Relaxed surfaces of Pb3O4H2 (P-421c)

Miller indices refer to the conventional cell with roughly a = 8.0 Å, c = 9.2 Å. A slab's termination, or an adsorbate's site, needn't be the most stable one. Unless it was free, the lattice is the bulk crystal's, which may come from another functional.

A (101) slab (16 H, 32 O and 24 Pb atoms), relaxed in r2SCAN+rVV10:
72
Lattice="7.9635 0 0 0 12.2268 0 0 0 27.4483" pbc="T T F"
H 1.236 2.309 7.192
O 0.918 2.217 8.095
H 6.782 7.099 8.462
O 3.363 8.184 8.85
Pb 0.077 0.02 8.88
Pb 6.929 3.555 8.939
Pb 4.991 9.625 8.9
Pb 3.887 6.077 8.956
O 6.044 7.346 9.029
O 6.507 1.474 9.426
Pb 1.556 8.759 9.938
Pb 2.452 2.654 10.006
H 1.288 5.499 10.226
O 3.158 10.592 10.213
H 2.751 11.485 10.172
O 1.868 6.293 10.277
O 1.588 0.662 10.362
O 0.621 3.842 10.365
O 5.547 9.284 11.008
O 5.878 3.608 11.128
O 4.56 6.071 11.072
H 6.751 10.658 11.143
O 7.187 11.536 11.072
H 5.283 4.386 11.209
Pb 5.574 1.127 11.372
Pb 6.359 7.29 11.488
O 2.388 8.489 11.96
O 2.039 2.517 12.409
Pb 3.99 9.94 12.439
Pb 1.031 0.262 12.467
Pb 7.912 3.794 12.47
Pb 2.897 6.4 12.482
O 7.312 1.67 12.625
H 2.615 2.759 13.169
O 4.782 7.802 13.282
H 1.239 8.95 13.292
H 5.221 7.91 14.156
O 0.801 9.058 14.167
H 6.597 1.874 14.279
O 3.331 2.963 14.824
Pb 3.93 0.839 14.978
O 6.021 2.116 15.039
Pb 5.013 4.371 14.982
Pb 0.009 6.92 15.01
Pb 6.879 10.46 14.966
O 6.37 8.37 15.489
Pb 2.377 9.57 15.96
Pb 1.592 3.506 16.077
H 1.301 0.247 16.239
O 1.896 1.026 16.321
H 2.769 6.202 16.305
O 3.205 5.324 16.376
O 1.566 7.576 16.441
O 0.579 10.788 16.377
O 4.603 0.792 17.083
O 5.569 3.971 17.086
O 7.14 6.268 17.235
O 5.849 10.567 17.171
H 5.27 11.361 17.223
H 6.733 5.375 17.276
Pb 6.434 1.979 17.442
Pb 5.538 8.101 17.511
O 2.526 3.159 18.022
O 2.062 9.513 18.42
Pb 2.947 1.078 18.51
Pb 1.009 7.235 18.548
Pb 7.869 10.783 18.493
Pb 4.059 4.613 18.568
O 7.344 8.676 18.598
H 2.801 9.761 18.986
O 4.899 2.416 19.353
H 5.218 2.324 20.256

A (110) slab (16 H, 32 O and 24 Pb atoms), relaxed in r2SCAN+rVV10:
72
Lattice="9.2777 0 0 0 11.2621 0 0 0 25.5884" pbc="T T F"
H 2.158 6.815 7.181
H 6.797 10.078 7.181
Pb 4.614 1.057 7.538
Pb 9.253 4.574 7.538
O 1.58 6.49 7.88
O 6.219 10.403 7.88
O 8.142 6.211 8.442
O 3.503 10.682 8.442
H 2.418 2.819 9.02
H 7.057 2.812 9.02
Pb 9.226 8.028 8.963
Pb 4.587 8.865 8.963
O 3.093 2.111 9.129
O 7.732 3.52 9.129
O 5.812 1.541 9.317
O 1.173 4.09 9.317
Pb 2.051 0.039 9.954
Pb 2.605 5.636 9.971
Pb 6.69 5.592 9.954
Pb 7.243 11.257 9.971
O 1.161 7.188 10.608
O 5.8 9.705 10.608
O 7.682 7.656 10.816
O 3.043 9.237 10.816
H 7.019 8.374 10.922
H 2.38 8.52 10.922
Pb 4.657 2.445 10.976
Pb 0.018 3.186 10.976
O 3.477 0.675 11.536
O 8.116 4.956 11.536
O 6.248 0.843 12.014
O 1.609 4.788 12.014
Pb 0.014 6.613 12.401
Pb 4.653 10.28 12.401
H 6.905 0.953 12.739
H 2.266 4.678 12.739
H 2.266 0.953 12.849
H 6.905 4.678 12.849
Pb 4.653 6.613 13.188
Pb 0.014 10.28 13.188
O 1.609 0.843 13.574
O 6.248 4.788 13.574
O 8.116 0.675 14.052
O 3.477 4.956 14.052
Pb 0.018 2.445 14.613
Pb 4.657 3.186 14.613
H 2.38 8.374 14.667
H 7.019 8.52 14.667
O 3.043 7.656 14.772
O 7.682 9.237 14.772
O 5.8 7.188 14.981
O 1.161 9.705 14.981
Pb 6.69 0.039 15.634
Pb 2.051 5.592 15.634
Pb 7.243 5.636 15.618
Pb 2.605 11.257 15.618
O 1.173 1.541 16.271
O 5.812 4.09 16.271
O 7.732 2.111 16.459
O 3.093 3.52 16.459
H 2.418 2.812 16.568
H 7.057 2.819 16.568
Pb 4.587 8.028 16.626
Pb 9.226 8.865 16.626
O 3.503 6.211 17.146
O 8.142 10.682 17.146
O 6.219 6.49 17.709
O 1.58 10.403 17.709
Pb 9.253 1.057 18.051
Pb 4.614 4.574 18.051
H 6.797 6.815 18.407
H 2.158 10.078 18.407

A (302) slab (40 H, 80 O and 60 Pb atoms), relaxed in r2SCAN+rVV10:
180
Lattice="7.9635 0 0 0 32.068 0 0 0 29.3525" pbc="T T F"
H 1.231 27.818 7.092
Pb 5.069 3.161 7.282
H 6.814 0.602 7.469
O 3.397 1.781 7.526
H 2.902 5.309 7.898
O 6.076 0.989 7.951
O 0.913 27.909 7.995
Pb 3.91 31.827 8.139
O 3.176 4.458 8.252
Pb 1.567 2.571 8.417
Pb 6.935 29.397 8.557
Pb 0.065 25.916 9.201
O 1.857 0.287 9.328
O 5.493 3.319 9.413
H 1.281 31.565 9.439
H 1.237 15.822 9.464
O 6.505 27.459 9.452
Pb 4.986 23.346 9.718
H 6.779 20.783 9.793
Pb 2.453 28.711 9.784
O 0.628 29.957 9.897
O 3.36 21.921 9.952
O 4.542 0.235 10.217
O 6.04 21.139 10.297
Pb 6.328 1.541 10.372
O 2.379 2.815 10.448
O 0.917 15.913 10.367
Pb 3.887 19.878 10.474
O 1.581 26.832 10.525
Pb 3.977 4.341 10.612
H 2.738 25.418 10.6
O 5.883 29.889 10.696
H 5.287 30.668 10.651
O 3.147 24.549 10.81
Pb 6.932 17.398 10.929
Pb 1.549 22.696 10.899
Pb 5.573 27.507 11.428
Pb 2.86 0.908 11.47
O 7.179 25.655 11.492
Pb 0.072 13.918 11.572
H 1.232 3.5 11.731
O 1.863 20.348 11.72
H 6.742 24.808 11.729
O 6.508 15.456 11.818
H 1.286 19.556 11.82
O 5.539 23.43 11.852
O 4.729 2.465 11.974
Pb 7.922 30.329 11.971
Pb 4.994 11.367 12.095
H 6.821 8.836 12.163
Pb 2.452 16.716 12.156
O 2.043 29.055 12.163
O 3.385 9.923 12.322
O 0.624 17.954 12.272
O 7.316 28.278 12.548
O 0.821 3.746 12.589
O 4.552 20.29 12.552
O 6.083 9.181 12.675
Pb 6.348 21.572 12.721
Pb 1.028 26.859 12.668
H 5.173 2.724 12.813
Pb 3.947 7.892 12.863
O 1.584 14.837 12.899
O 2.374 22.837 12.937
H 2.618 29.45 12.856
H 2.725 13.414 12.979
H 5.283 18.661 13.003
Pb 6.922 5.306 13.095
O 5.881 17.883 13.066
Pb 3.977 24.355 13.12
O 3.136 12.546 13.189
Pb 1.568 10.667 13.279
Pb 5.574 15.503 13.794
Pb 7.945 1.83 13.858
O 7.185 13.66 13.86
Pb 2.884 20.892 13.863
O 6.375 3.383 14.034
H 1.339 7.523 14.125
O 1.912 8.322 14.108
H 6.739 12.817 14.102
H 1.224 23.557 14.144
H 6.598 28.817 14.121
Pb 2.408 4.571 14.245
O 5.539 11.462 14.232
Pb 7.917 18.328 14.345
Pb 5.006 31.407 14.311
O 0.626 5.871 14.416
O 4.768 22.427 14.374
O 3.33 29.989 14.432
O 2.04 17.057 14.538
O 6.022 29.21 14.815
O 4.608 8.328 14.936
O 7.312 16.278 14.92
Pb 1.024 14.86 15.041
O 0.786 23.84 14.979
Pb 3.935 27.939 15.007
O 1.558 2.737 15.121
Pb 6.389 9.627 15.107
O 5.893 5.877 15.244
H 5.321 6.675 15.228
H 2.616 17.45 15.232
H 5.206 22.71 15.208
H 2.757 1.382 15.251
O 2.393 10.816 15.318
O 3.203 0.539 15.492
Pb 3.964 12.369 15.495
Pb 6.866 25.374 15.489
Pb 1.592 30.763 15.559
Pb 5.55 3.532 16.073
O 7.118 1.653 16.164
Pb 7.958 21.911 16.233
Pb 2.941 8.893 16.257
H 1.302 27.606 16.349
O 1.9 28.383 16.286
H 6.707 0.785 16.373
O 6.356 23.43 16.416
Pb 7.929 6.307 16.49
H 1.191 11.475 16.54
H 6.6 16.817 16.496
O 5.566 31.43 16.453
Pb 2.366 24.695 16.631
O 2.101 5.017 16.677
Pb 5.01 19.408 16.684
O 4.803 10.453 16.764
O 3.334 17.988 16.805
O 0.571 25.976 16.8
O 7.367 4.276 17.031
O 4.606 28.312 17.08
H 2.839 5.363 17.19
O 6.025 17.211 17.19
Pb 6.434 29.55 17.197
Pb 1.013 2.832 17.257
O 0.747 11.733 17.378
Pb 3.94 15.938 17.382
O 1.557 22.836 17.5
H 5.268 26.71 17.532
O 2.526 30.81 17.534
H 5.214 10.699 17.621
H 2.76 21.459 17.624
O 5.845 25.919 17.632
Pb 4.054 0.281 17.781
Pb 6.841 13.29 17.883
Pb 1.592 18.76 17.924
O 3.198 20.611 17.861
Pb 2.95 28.868 18.424
O 7.129 21.718 18.543
Pb 5.53 23.57 18.453
Pb 7.958 9.858 18.741
H 1.305 15.598 18.702
O 1.902 16.378 18.656
O 5.562 19.434 18.827
H 6.72 20.849 18.752
O 6.361 11.383 18.904
Pb 7.868 26.389 18.879
Pb 2.346 12.658 18.981
O 4.898 30.353 18.986
O 0.56 13.963 19.136
O 2.058 25.128 19.055
O 7.342 24.345 19.4
O 4.61 16.31 19.455
Pb 6.435 17.556 19.568
Pb 1.004 22.92 19.634
H 2.797 25.484 19.559
O 1.511 10.88 19.94
H 5.262 14.702 19.914
O 2.524 18.808 19.9
H 5.218 30.444 19.889
O 5.839 13.911 20.024
Pb 4.046 20.35 20.151
Pb 2.953 16.87 20.795
Pb 5.549 11.627 20.936
O 7.158 9.741 21.1
Pb 7.892 14.44 21.214
O 2.094 13.209 21.402
O 4.895 18.357 21.357
H 6.884 8.889 21.454
O 7.379 12.418 21.826
H 2.832 13.597 21.884
Pb 1.088 11.038 22.07
H 5.213 18.449 22.261

A (201) slab (24 H, 48 O and 36 Pb atoms), relaxed in r2SCAN+rVV10:
108
Lattice="7.9635 0 0 0 20.1922 0 0 0 28.0338" pbc="T T F"
Pb 5.059 3.513 7.114
O 3.388 2.173 7.529
H 2.892 5.719 7.468
H 6.806 1 7.602
H 1.248 16.327 7.831
O 3.168 4.918 7.925
O 6.069 1.44 8.038
Pb 1.561 3.071 8.322
Pb 3.9 0.241 8.382
O 0.924 16.527 8.715
Pb 6.943 18.075 9.084
O 5.488 3.929 9.208
O 1.855 0.911 9.504
H 1.281 0.138 9.711
Pb 0.07 14.696 10.145
O 6.509 16.257 10.202
O 2.379 3.558 10.307
Pb 3.979 5.091 10.281
O 4.542 0.967 10.383
Pb 6.328 2.281 10.371
Pb 2.456 17.54 10.404
O 0.631 18.79 10.355
Pb 4.979 12.248 10.965
H 5.288 19.588 11.005
O 5.884 18.819 11.144
H 6.811 9.742 11.309
O 3.375 10.834 11.355
O 1.577 15.764 11.36
H 1.237 4.392 11.501
Pb 2.863 1.79 11.551
H 2.713 14.372 11.615
O 6.076 10.141 11.785
O 4.733 3.395 11.856
O 3.128 13.536 11.925
Pb 3.945 8.88 12.123
Pb 1.56 11.677 12.233
Pb 5.569 16.541 12.154
O 0.825 4.736 12.324
O 7.174 14.717 12.447
Pb 7.917 19.409 12.367
Pb 6.929 6.346 12.646
H 5.178 3.752 12.657
O 2.033 18.163 12.719
H 6.727 13.909 12.787
O 5.532 12.582 13.076
O 7.305 17.442 13.183
O 1.911 9.447 13.319
H 1.338 8.655 13.426
H 2.608 18.637 13.363
Pb 1.011 16.043 13.482
Pb 7.942 2.977 13.801
O 6.374 4.543 13.794
Pb 2.408 5.742 13.883
O 0.627 7.053 13.902
O 4.608 9.551 14.132
Pb 6.39 10.861 14.151
O 2.392 12.06 14.24
Pb 3.96 13.626 14.233
Pb 4.992 0.56 14.552
H 5.32 7.948 14.608
O 5.893 7.156 14.714
H 6.59 18.159 14.671
O 3.324 19.353 14.851
O 1.551 4.022 14.958
H 2.745 2.694 15.247
O 6.015 18.632 15.314
Pb 2.947 10.258 15.388
H 1.196 12.851 15.376
O 3.193 1.886 15.587
O 4.807 11.867 15.71
Pb 3.935 17.387 15.667
Pb 5.542 4.926 15.801
Pb 1.588 0.063 15.88
Pb 7.927 7.724 15.911
O 7.11 3.067 16.109
O 2.094 6.462 16.249
O 0.751 13.208 16.178
H 6.694 2.231 16.419
H 5.218 12.211 16.533
Pb 6.845 14.813 16.483
O 5.559 0.84 16.674
O 7.357 5.77 16.679
H 2.83 6.861 16.725
O 1.902 17.977 16.89
H 1.306 17.208 17.028
Pb 0.997 4.355 17.069
Pb 6.438 19.256 17.629
O 6.361 13.045 17.727
Pb 2.346 14.323 17.662
O 0.56 15.636 17.651
O 4.613 18.005 17.679
O 2.527 0.346 17.832
Pb 7.961 11.513 17.753
Pb 4.051 1.907 17.889
H 5.262 16.466 18.323
O 5.836 15.692 18.53
O 1.507 12.674 18.826
Pb 2.961 18.721 18.949
O 4.906 0.076 19.319
Pb 5.543 13.533 19.712
Pb 7.882 16.362 19.651
O 2.087 15.163 19.996
O 7.15 11.685 20.109
H 5.23 0.276 20.203
H 2.824 15.603 20.432
O 7.369 14.43 20.505
H 6.873 10.884 20.566
Pb 1.077 13.091 20.92

A (211) slab (32 H, 64 O and 48 Pb atoms), relaxed in r2SCAN+rVV10 with the first 83 atoms held:
144
Lattice="12.2268 0 0 -1.8532 14.4733 0 0 0 30.4631" pbc="T T F"
O 2.651 0.035 11.542
Pb 4.548 5.62 11.638
H 3.449 8.535 11.699
O 5.033 12.077 11.829
Pb 11.177 2.943 12.114
O 2.552 8.777 12.073
Pb 10.251 10.18 12.114
H 0.949 5.131 12.17
Pb 4.499 14.451 12.2
H 9.704 0.378 12.306
O 1.08 4.146 12.286
O 6.788 6.345 12.359
O 0.497 6.832 12.39
O 10.601 0.626 12.675
H 5.165 11.581 12.688
Pb 1.565 10.9 12.928
Pb 10.636 6.646 13.154
O 2.881 2.243 13.324
H 7.012 6.018 13.279
O -1.071 13.987 13.625
O 10.273 8.735 13.814
H 4.512 2.687 13.86
Pb 7.754 3.057 13.906
O -0.674 11.276 13.879
H -0.899 12.25 13.94
Pb 2.903 0.11 13.98
Pb 1.976 7.347 13.98
O 11.841 2.665 14.226
O 5.616 11.112 14.338
O 5.316 2.923 14.407
H 8.642 9.052 14.434
Pb 7.704 11.888 14.468
Pb 1.614 3.551 14.615
O 1.312 9.398 14.558
O 7.185 5.043 14.75
Pb 5.4 8.949 14.792
O 7.838 9.463 14.867
Pb 11.588 0.574 14.963
H 10.489 3.489 15.024
O -0.154 7.031 15.154
O 9.592 3.731 15.398
Pb 5.064 5.134 15.439
Pb 4.137 12.37 15.439
H 7.989 0.086 15.494
Pb -0.688 9.406 15.525
H 2.664 9.806 15.63
O 6.267 13.573 15.611
O 1.601 1.299 15.684
O 7.537 1.786 15.715
H -0.022 6.535 16.013
O 3.561 10.054 16
Pb 8.605 5.854 16.252
Pb 5.449 1.6 16.479
H 1.826 0.972 16.603
O 8.067 11.671 16.649
O 5.969 8.941 16.949
O 5.086 3.689 17.139
O 6.366 6.231 17.203
H 9.698 12.115 17.185
Pb 0.714 12.484 17.23
Pb 9.016 2.301 17.305
H 6.141 7.204 17.265
Pb 8.089 9.538 17.305
O 4.801 12.093 17.551
O 0.429 6.067 17.663
O 10.503 12.351 17.732
H 3.455 4.007 17.759
Pb 2.518 6.842 17.793
O 8.352 4.352 17.883
Pb 6.801 12.978 17.94
Pb 0.213 3.903 18.117
O 0.145 14.47 18.074
O 2.651 4.417 18.192
Pb 4.548 10.002 18.288
H 3.449 12.917 18.349
O 6.886 1.985 18.478
O 2.552 13.158 18.723
Pb 12.104 0.088 18.763
Pb 11.177 7.325 18.763
H 0.949 9.513 18.819
Pb 6.352 4.36 18.85
H 9.704 4.76 18.955
O 6.788 10.727 19.009
H 2.778 12.614 7.088
Pb 5.804 13.131 7.258
H 8.424 4.544 7.677
Pb 7.62 7.588 7.848
O 3.405 12.911 7.755
O 5.61 6.745 7.855
O 7.074 0.543 8.172
Pb 5.401 4.602 8.16
O 7.811 5.088 8.183
H 8.617 13.873 8.404
O 7.704 13.849 8.709
Pb 4.986 0.699 8.803
Pb 4.119 8.019 8.801
H 6.121 10.197 8.87
O 6.224 9.228 8.999
O 5.66 11.936 9.094
H 2.604 5.358 9.302
O 3.51 5.673 9.39
Pb 8.484 1.461 9.564
Pb 3.615 11.658 9.912
O 7.987 7.285 9.989
O 5.968 4.6 10.292
O 6.277 1.836 10.53
O 3.269 13.751 10.485
H 6.082 2.795 10.62
H 9.704 7.729 10.55
Pb 0.688 8.122 10.611
Pb 8.072 5.188 10.666
Pb 7.148 12.416 10.651
O 4.799 7.691 10.886
O 0.457 1.692 11.137
O 10.478 7.951 11.109
H 1.572 14.077 11.122
Pb 2.493 2.471 11.164
O 6.459 14.452 11.197
Pb 6.772 8.575 11.319
O 0.13 10.016 11.527
Pb -1.618 14.026 11.48
O 1.065 8.542 18.914
O 0.511 11.271 19.064
H 6.825 1.365 19.213
O 10.6 4.99 19.293
Pb 3.396 0.82 19.561
Pb 10.67 11.091 19.821
H 7.06 10.638 19.929
O 2.782 6.603 19.952
O 0.776 3.966 20.253
O 10.363 13.164 20.433
O 1.189 1.243 20.485
H 0.961 2.197 20.561
Pb 2.883 4.525 20.621
Pb 2.001 11.808 20.631
O -0.357 6.989 20.801
O 1.231 13.785 21.108
Pb 1.578 7.924 21.211
Pb 11.529 4.972 21.547
O -0.156 11.445 21.825
Pb -0.693 13.889 22.128
O 1.556 5.688 22.351
H -0.194 10.801 22.54
H 1.819 5.592 23.271

A (112) slab (24 H, 48 O and 36 Pb atoms), relaxed in r2SCAN+rVV10 with the first 50 atoms held:
108
Lattice="11.2621 0 0 0 14.5915 0 0 0 27.4629" pbc="T T F"
O 7.67 1.242 11.378
O 3.592 8.538 11.378
Pb 0 0.259 11.599
Pb 6.584 3.473 11.609
Pb 0 7.555 11.599
Pb 4.679 10.769 11.609
O 0.899 5.33 12.105
H 8.4 6.641 12.062
O 10.363 12.626 12.105
H 2.862 13.937 12.062
O 7.67 7.15 12.521
O 3.592 14.446 12.521
Pb 3.157 2.277 12.55
Pb 8.105 9.573 12.55
O 4.732 4.131 13.092
H 1 5.198 13.092
O 6.53 11.427 13.092
H 10.262 12.494 13.092
H 4.631 5.126 13.152
H 6.631 12.421 13.152
O 4.934 6.87 13.254
O 6.328 14.166 13.254
O 7.213 2.849 13.646
O 4.05 10.145 13.646
Pb 8.105 0.807 13.762
Pb 3.157 8.103 13.762
H 8.493 3.838 14.371
H 2.769 11.134 14.371
O 4.05 1.773 14.532
O 7.213 9.069 14.532
Pb 0 2.847 14.74
Pb 0 10.142 14.74
O 0.697 4.965 14.824
Pb 6.584 6.95 14.755
O 10.565 12.261 14.824
Pb 4.679 14.246 14.755
O 9.223 4.191 14.958
O 2.039 11.487 14.958
Pb 5.631 3.209 15.179
Pb 10.31 6.423 15.19
Pb 5.631 10.504 15.179
Pb 0.952 13.718 15.19
H 2.769 2.295 15.642
H 8.493 9.591 15.642
O 6.53 0.984 15.685
O 4.732 8.28 15.685
O 2.039 2.804 16.101
Pb 2.474 5.227 16.131
O 9.223 10.1 16.101
Pb 8.788 12.523 16.131
H 2.917 5.475 7.226
H 8.345 12.771 7.226
Pb 0.123 4.256 7.562
Pb 11.139 11.552 7.562
O 2.181 5.592 7.835
O 10.727 6.316 7.794
O 9.081 12.887 7.835
O 0.535 13.612 7.794
Pb 10.226 0.504 8.075
Pb 1.036 7.8 8.075
H 8.585 3.557 8.67
H 2.678 10.853 8.67
O 9.294 4.173 8.885
Pb 8.896 6.663 8.927
O 1.969 11.468 8.885
Pb 2.366 13.959 8.927
O 0.84 1.197 9.491
O 10.422 8.493 9.491
H 0.991 2.167 9.552
H 10.271 9.463 9.552
O 0.741 3.975 9.661
O 10.521 11.271 9.661
O 1.583 7.16 10.099
O 9.679 14.456 10.099
Pb 2.499 5.153 10.285
Pb 8.763 12.449 10.285
H 8.39 0.884 10.812
H 2.872 8.179 10.812
O 9.717 6.124 10.904
O 1.545 13.42 10.904
Pb 10.348 4.023 11.143
Pb 0.914 11.319 11.143
Pb 5.635 7.231 11.162
Pb 5.627 14.527 11.162
O 4.973 2.009 11.354
O 6.289 9.305 11.354
H 6.861 0.815 16.574
O 0.908 7.117 16.639
H 4.401 8.111 16.574
O 10.354 14.412 16.639
H 10.265 0.799 16.704
H 0.997 8.094 16.704
O 10.601 2.57 16.826
O 0.661 9.866 16.826
O 9.776 5.758 17.202
O 1.486 13.054 17.202
Pb 8.839 3.798 17.334
Pb 2.423 11.094 17.334
O 1.508 4.737 18.016
O 9.754 12.033 18.016
Pb 1.007 2.633 18.286
Pb 10.255 9.929 18.286
Pb 0.041 6.196 18.716
Pb 11.221 13.492 18.716
O 10.385 3.93 19.271
O 0.878 11.226 19.271
H 10.062 3.738 20.157
H 1.2 11.033 20.157

A (102) slab (24 H, 48 O and 36 Pb atoms), relaxed in r2SCAN+rVV10:
108
Lattice="7.9635 0 0 0 18.4322 0 0 0 31.0261" pbc="T T F"
H 1.173 17.544 7.369
O 0.88 17.185 8.212
Pb 0.108 14.839 8.386
O 6.528 16.05 9.346
Pb 6.897 18.195 9.432
O 1.571 15.109 9.98
H 6.774 3.362 10.093
Pb 3.887 2.24 10.249
H 6.956 12.589 10.183
Pb 2.441 17.101 10.155
O 7.239 13.503 10.298
O 6.036 3.43 10.708
O 3.352 4.274 10.799
O 0.605 18.12 10.866
H 1.094 10.884 11.143
Pb 5.601 15.187 11.12
H 1.283 1.301 11.265
Pb 4.968 5.642 11.292
O 1.866 2.032 11.574
O 5.865 17.622 11.564
Pb 1.143 14.138 11.889
H 5.27 18.339 11.876
Pb 1.545 4.482 12.01
O 0.785 10.514 11.977
Pb 7.957 8.178 12.062
O 4.562 1.575 12.26
O 7.36 15.368 12.45
O 2.083 16.31 12.453
O 3.139 6.154 12.833
Pb 7.918 17.467 12.879
Pb 6.355 2.622 13.025
H 2.732 7.024 13.034
O 6.441 9.358 13.098
O 5.535 4.664 13.186
H 2.664 16.3 13.247
Pb 6.818 11.498 13.308
O 1.554 8.331 13.621
Pb 2.899 1.455 13.703
H 6.747 5.928 13.739
O 2.383 3.606 13.85
O 7.179 6.787 13.944
Pb 2.394 10.348 13.886
H 6.649 15.034 14.104
Pb 3.976 13.859 14.354
O 0.582 11.342 14.672
Pb 3.985 4.835 14.757
O 4.783 2.548 14.898
Pb 5.569 8.397 14.854
O 6.057 15.015 14.889
O 3.372 15.924 14.869
H 1.287 12.951 15.214
H 1.24 3.639 15.263
O 5.857 10.819 15.423
Pb 1.065 7.265 15.5
Pb 5.047 17.19 15.526
O 1.876 13.636 15.603
H 5.222 2.384 15.763
H 5.269 11.504 15.812
O 0.801 3.475 16.128
O 2.075 9.44 16.137
O 7.354 8.531 16.157
Pb 1.587 16.058 16.172
Pb 0.003 1.188 16.269
O 4.563 13.113 16.354
Pb 7.958 10.597 16.672
H 2.667 9.421 16.923
Pb 6.375 14.107 17.141
O 3.197 17.668 17.082
O 6.365 2.417 17.176
H 2.765 0.095 17.287
Pb 6.88 4.568 17.323
O 5.535 16.124 17.405
Pb 2.836 12.957 17.718
O 1.553 1.359 17.84
H 6.646 8.155 17.779
O 2.459 15.097 17.928
Pb 2.373 3.401 18.001
H 6.714 17.431 17.992
Pb 3.937 6.988 18.148
O 7.121 18.302 18.193
O 6.065 8.145 18.573
O 3.378 9.088 18.576
O 0.58 4.448 18.766
Pb 5.527 1.541 19.016
O 4.767 13.941 19.049
Pb 3.975 16.277 18.964
Pb 5.124 10.318 19.138
H 1.289 6.116 19.15
O 5.847 3.991 19.452
O 1.884 6.833 19.462
Pb 0.986 0.381 19.734
H 5.265 4.722 19.761
Pb 1.619 9.268 19.906
H 5.076 13.571 19.883
O 7.334 1.749 20.227
O 4.586 6.335 20.161
O 2.054 2.593 20.318
O 3.257 10.952 20.729
Pb 7.869 3.783 20.777
H 2.974 11.866 20.843
H 2.792 2.661 20.933
Pb 6.423 7.354 20.871
O 5.553 9.347 21.047
Pb 2.916 6.26 21.594
O 2.546 8.405 21.68
Pb 4.089 9.617 22.64
O 4.861 7.27 22.814
H 5.155 6.911 23.658

A (212) slab (32 H, 64 O and 48 Pb atoms), relaxed in r2SCAN+rVV10 with the first 78 atoms held:
144
Lattice="12.2268 0 0 -5.1868 17.0348 0 0 0 29.606" pbc="T T F"
Pb 3.444 4.645 11.448
O 1.356 5.35 11.797
Pb -0.123 3.685 11.953
O -4.414 15.626 12.023
Pb 3.829 12.334 12.299
O 1.709 13.027 12.361
O 8.464 9.96 12.724
O 6.013 7.583 12.765
Pb 0.288 11.383 12.824
O 8.111 0.44 12.86
O 9.279 6.611 12.98
O 2.527 10.373 12.984
H -4.282 15.525 13.01
H 4.382 6.963 13.081
O 3.577 6.377 13.192
Pb 8.68 2.544 13.338
O 3.807 3.544 13.343
Pb 1.14 6.838 13.432
Pb 0.804 16.997 13.365
H 5.438 2.871 13.518
Pb 6.376 9.664 13.453
H -3.312 11.468 13.541
Pb 2.541 1.728 13.624
H -1.596 5.652 13.61
H 1.881 14.249 13.633
Pb 4.345 15.937 13.603
Pb -2.284 8.612 13.712
O 6.243 2.358 13.823
O 0.541 2.674 13.827
O -0.699 5.235 13.764
Pb 7.279 6.038 13.759
H 2.752 10.1 13.921
H 11.416 1.538 13.992
O 10.519 1.124 14.153
O -3.18 12.198 14.213
O 2.106 15.075 14.153
Pb -1.743 14.234 14.273
O -3.831 14.939 14.622
O 7.813 8.181 14.848
Pb 6.917 13.275 14.777
Pb 3.829 4.889 15.124
O 1.709 5.581 15.186
O 8.464 2.514 15.549
O 6.013 0.138 15.59
Pb 0.288 3.937 15.649
O 2.924 10.029 15.685
O 2.527 2.927 15.809
H 7.945 8.079 15.835
O 4.092 16.2 15.805
H -0.805 16.553 15.906
O -1.609 15.967 16.017
Pb 0.804 9.552 16.19
Pb 3.493 12.133 16.163
O -1.379 13.133 16.168
Pb 6.376 2.218 16.278
H 0.252 12.46 16.343
Pb -4.047 16.427 16.257
H 8.915 4.022 16.366
Pb 4.345 8.492 16.428
Pb -2.646 11.318 16.449
H 5.444 15.241 16.435
Pb 9.943 1.166 16.537
H 1.881 6.804 16.458
O 1.056 11.947 16.648
O 6.341 14.824 16.589
Pb 2.092 15.627 16.584
H 2.752 2.654 16.746
O 7.581 12.263 16.652
H 6.229 11.128 16.817
O 9.047 4.753 17.038
O 2.106 7.629 16.978
O 5.332 10.713 16.978
Pb -1.743 6.788 17.098
O 8.396 7.493 17.447
Pb 6.917 5.829 17.602
O 7.813 0.735 17.673
Pb -1.358 14.478 17.949
O -3.478 15.17 18.01
O -4.254 15.333 7.39
Pb 1.585 0.354 7.697
H 10.798 0.976 7.835
Pb 5.863 14.95 7.758
H 2.104 9.317 7.852
Pb -2.855 13.755 7.954
O 11.394 0.321 8.21
H -0.827 16.056 8.171
H 6.825 12.038 8.296
O -1.74 15.907 8.44
O 7.096 12.932 8.53
O 2.058 9.936 8.588
Pb 3.446 11.99 8.647
Pb -0.099 11.055 9.133
O 1.409 12.631 9.061
O 1.438 0.293 9.882
O 6.003 15.116 9.95
O -3.046 14.035 10.131
O 8.094 7.898 10.218
O 3.593 13.77 10.34
H 4.337 14.406 10.26
Pb 5.994 7.444 10.546
Pb 8.665 9.98 10.537
O 3.774 10.966 10.559
Pb 1.176 14.202 10.562
Pb 11.613 0.102 10.715
H 1.915 1.878 10.744
H 5.422 10.31 10.731
Pb 9.559 6.4 10.8
H -1.596 13.019 10.787
Pb 2.556 9.143 10.909
O -0.706 12.625 10.899
Pb 7.197 13.527 10.948
Pb -2.301 15.986 10.871
O 6.222 9.811 11.017
O 0.587 10.127 11.014
H 7.013 4.568 11.101
H -0.809 8.963 11.178
O -1.704 8.585 11.33
O 2.019 2.578 11.422
O 7.276 5.46 11.35
O 3.256 12.015 18.337
O 0.884 9.723 18.384
Pb 7.304 13.584 18.435
H 7.793 0.828 18.631
O 4.039 8.809 18.59
O -2.64 12.493 18.617
H -0.795 9.117 18.691
O -1.588 8.547 18.791
O -1.469 5.754 19.006
Pb 8.177 8.987 19.046
Pb 1.216 11.792 19.069
H 5.431 7.837 19.221
Pb 9.555 3.954 19.285
Pb 2.089 8.143 19.345
Pb 4.748 10.767 19.338
O 6.32 7.44 19.352
H -2.382 12.001 19.404
O 7.6 4.925 19.461
O 2.597 10.296 20.504
Pb -1.39 7.097 20.743
O 8.741 7.697 20.706
Pb 7.276 6.166 21.231
O 9.524 5.112 21.485
H 2.559 10.366 21.463
H 9.781 4.642 22.284
